Relaxed crystal structures

Cs3Cu2Br5 (Pnma), relaxed in r2SCAN+rVV10:
{"group": "Pnma", "cell": {"a": 9.516, "b": 10.892, "c": 13.346}, "sites": [["Cs", "8d", 0.0463, 0.5111, 0.679], ["Cs", "4c", 0.0941, 0.25, 0.9495], ["Cu", "4c", 0.207, 0.25, 0.5492], ["Cu", "4c", 0.2548, 0.25, 0.3684], ["Br", "8d", 0.3074, 0.439, 0.4497], ["Br", "4c", 0.9628, 0.25, 0.5113], ["Br", "4c", 0.2972, 0.25, 0.715], ["Br", "4c", 0.1671, 0.25, 0.2052]]}

CuAsF6 (R-3), relaxed in r2SCAN+rVV10:
{"group": "R-3", "cell": {"a": 4.94, "c": 13.757}, "sites": [["As", "3a", 0, 0, 0], ["Cu", "3b", 0, 0, 0.5], ["F", "18f", 0.2869, 0.2956, 0.0745]]}

K2CuAlF6 (Fm-3m), relaxed in r2SCAN+rVV10:
{"group": "Fm-3m", "cell": {"a": 8.011}, "sites": [["Al", "4a", 0, 0, 0], ["Cu", "4b", 0.5, 0.5, 0.5], ["K", "8c", 0.25, 0.25, 0.25], ["F", "24e", 0.2257, 0, 0]]}

K2CuAlF6 (I4/mmm), relaxed in r2SCAN+rVV10:
{"group": "I4/mmm", "cell": {"a": 5.863, "c": 7.607}, "sites": [["K", "4d", 0, 0.5, 0.25], ["Cu", "2a", 0, 0, 0], ["Al", "2b", 0, 0, 0.5], ["F", "4e", 0, 0, 0.26], ["F", "8h", 0.2832, 0.2832, 0]]}

Cs3Cu2Cl5 (Pnma), relaxed in r2SCAN+rVV10:
{"group": "Pnma", "cell": {"a": 9.154, "b": 10.455, "c": 12.793}, "sites": [["Cs", "8d", 0.0399, 0.5115, 0.6816], ["Cs", "4c", 0.1013, 0.25, 0.9512], ["Cu", "4c", 0.2027, 0.25, 0.5558], ["Cu", "4c", 0.2627, 0.25, 0.3678], ["Cl", "8d", 0.3092, 0.4357, 0.4489], ["Cl", "4c", 0.9686, 0.25, 0.5093], ["Cl", "4c", 0.3014, 0.25, 0.7139], ["Cl", "4c", 0.1771, 0.25, 0.2068]]}

Cs3LiCuCl5 (Pnma), relaxed in r2SCAN+rVV10:
{"group": "Pnma", "cell": {"a": 9.14, "b": 10.261, "c": 13.195}, "sites": [["Cs", "8d", 0.0314, 0.5092, 0.6794], ["Cs", "4c", 0.1123, 0.25, 0.9465], ["Li", "4c", 0.222, 0.25, 0.5433], ["Cu", "4c", 0.2761, 0.25, 0.3464], ["Cl", "8d", 0.316, 0.4269, 0.4432], ["Cl", "4c", 0.9774, 0.25, 0.5105], ["Cl", "4c", 0.2966, 0.25, 0.71], ["Cl", "4c", 0.1769, 0.25, 0.1972]]}

Cu(N2)(PF6) (P213), relaxed in r2SCAN+rVV10:
{"group": "P2_13", "cell": {"a": 8.53}, "sites": [["Cu", "4a", 0.4609, 0.4609, 0.4609], ["N", "4a", 0.5815, 0.5815, 0.5815], ["N", "4a", 0.656, 0.656, 0.656], ["P", "4a", 0.9104, 0.9104, 0.9104], ["F", "12b", 0.9559, 0.737, 0.8374], ["F", "12b", 0.8571, 0.0768, 0.9743]]}

Cu(N2)(AsF6) (P212121), no spin, relaxed in r2SCAN+rVV10:
{"group": "P2_12_12_1", "cell": {"a": 7.595, "b": 7.711, "c": 9.311}, "sites": [["Cu", "4a", 0.4934, 0.4944, 0.4485], ["N", "4a", 0.5027, 0.5996, 0.6207], ["N", "4a", 0.5076, 0.6779, 0.7196], ["As", "4a", 0.9816, 0.9804, 0.8903], ["F", "4a", 1.0628, 0.7669, 0.8964], ["F", "4a", 0.837, 0.9206, 0.7516], ["F", "4a", 0.8276, 0.9257, 1.0185], ["F", "4a", 0.9006, 0.1894, 0.8847], ["F", "4a", 1.1375, 1.0392, 0.0152], ["F", "4a", 0.1322, 1.0265, 0.7499]]}

Cu(N2)(AsF6) (P212121), relaxed in r2SCAN+rVV10:
{"group": "P2_12_12_1", "cell": {"a": 7.6, "b": 7.708, "c": 9.31}, "sites": [["Cu", "4a", 0.4926, 0.4947, 0.4482], ["N", "4a", 0.5027, 0.5994, 0.6206], ["N", "4a", 0.508, 0.6772, 0.7198], ["As", "4a", 0.9816, 0.9807, 0.8903], ["F", "4a", 0.063, 0.7672, 0.8968], ["F", "4a", 0.8372, 0.9206, 0.7516], ["F", "4a", 0.8276, 0.9259, 0.0185], ["F", "4a", 0.9003, 0.1897, 0.8845], ["F", "4a", 0.1372, 0.04, 0.0152], ["F", "4a", 0.132, 0.0268, 0.7499]]}

CuSbN2F6 (Pnma), relaxed in r2SCAN+rVV10:
{"group": "Pnma", "cell": {"a": 8.294, "b": 7.282, "c": 9.902}, "sites": [["Cu", "4c", 0.2173, 0.25, 0.0492], ["Sb", "4c", 0.1808, 0.25, 0.3817], ["N", "4c", 0.0578, 0.25, 0.7878], ["N", "4c", 0.1202, 0.25, 0.8862], ["F", "4c", 0.408, 0.25, 0.3937], ["F", "4c", 0.4504, 0.25, 0.1226], ["F", "8d", 0.1733, 0.0604, 0.511], ["F", "8d", 0.1844, 0.0761, 0.2374]]}

Cu(N2)(AsF6) (P212121), relaxed in r2SCAN:
{"group": "P2_12_12_1", "cell": {"a": 7.296, "b": 8.66, "c": 9.448}, "sites": [["Cu", "4a", 0.5135, 0.485, 0.4439], ["N", "4a", 0.5022, 0.6066, 0.5971], ["N", "4a", 0.4953, 0.6854, 0.6885], ["As", "4a", 0.9916, 0.93, 0.8906], ["F", "4a", -0.0004, 0.7271, 0.8583], ["F", "4a", 0.8289, 0.9453, 0.7557], ["F", "4a", 0.8228, 0.8986, 0.0149], ["F", "4a", 0.9863, 0.1256, 0.9198], ["F", "4a", 0.1638, -0.0932, 0.0149], ["F", "4a", 0.1574, -0.0468, 0.7563]]}

Cu(N2)(AsF6) (Pnma), no spin, relaxed in r2SCAN+rVV10:
{"group": "Pnma", "cell": {"a": 8.238, "b": 7.107, "c": 9.351}, "sites": [["Cu", "4c", 0.2382, 0.25, 0.0462], ["As", "4c", 0.1811, 0.25, 0.3876], ["N", "4c", 0.0426, 0.25, 0.7886], ["N", "4c", 0.1207, 0.25, 0.8843], ["F", "4c", 0.3891, 0.25, 0.4042], ["F", "4c", 0.4673, 0.25, 0.1289], ["F", "8d", 0.165, 0.0747, 0.5148], ["F", "8d", 0.1904, 0.0817, 0.2504]]}

Cu(N2)(AsF6) (P21/c), relaxed in r2SCAN+rVV10:
{"group": "P2_1/c", "cell": {"a": 7.328, "b": 7.695, "c": 11.787, "beta": 127.75}, "sites": [["Cu", "4e", 0.2495, 0.2453, 0.0343], ["As", "4e", 0.3448, 0.7003, 0.1072], ["N", "4e", 0.0047, 0.0312, 0.779], ["N", "4e", 0.1057, 0.1163, 0.8738], ["F", "4e", 0.0549, 0.66, 0.9671], ["F", "4e", 0.2792, 0.588, 0.6181], ["F", "4e", 0.3047, 0.6339, 0.2305], ["F", "4e", 0.3612, 0.2347, 0.2472], ["F", "4e", 0.3988, 0.738, 0.4899], ["F", "4e", 0.4105, 0.0163, 0.5928]]}

Cu(N2)(AsF6) (Pna21), relaxed in r2SCAN+rVV10:
{"group": "Pna2_1", "cell": {"a": 8.099, "b": 9.414, "c": 7.201}, "sites": [["Cu", "4a", 0.2397, 0.0308, 0.201], ["As", "4a", 0.1824, 0.3881, 0.253], ["N", "4a", 0.1131, 0.8789, 0.246], ["N", "4a", 0.0298, 0.7874, 0.2646], ["F", "4a", 0.3945, 0.3976, 0.2584], ["F", "4a", 0.964, 0.3808, 0.248], ["F", "4a", 0.1688, 0.5306, 0.408], ["F", "4a", 0.176, 0.502, 0.066], ["F", "4a", 0.1805, 0.2695, 0.4359], ["F", "4a", 0.1885, 0.2411, 0.1009]]}
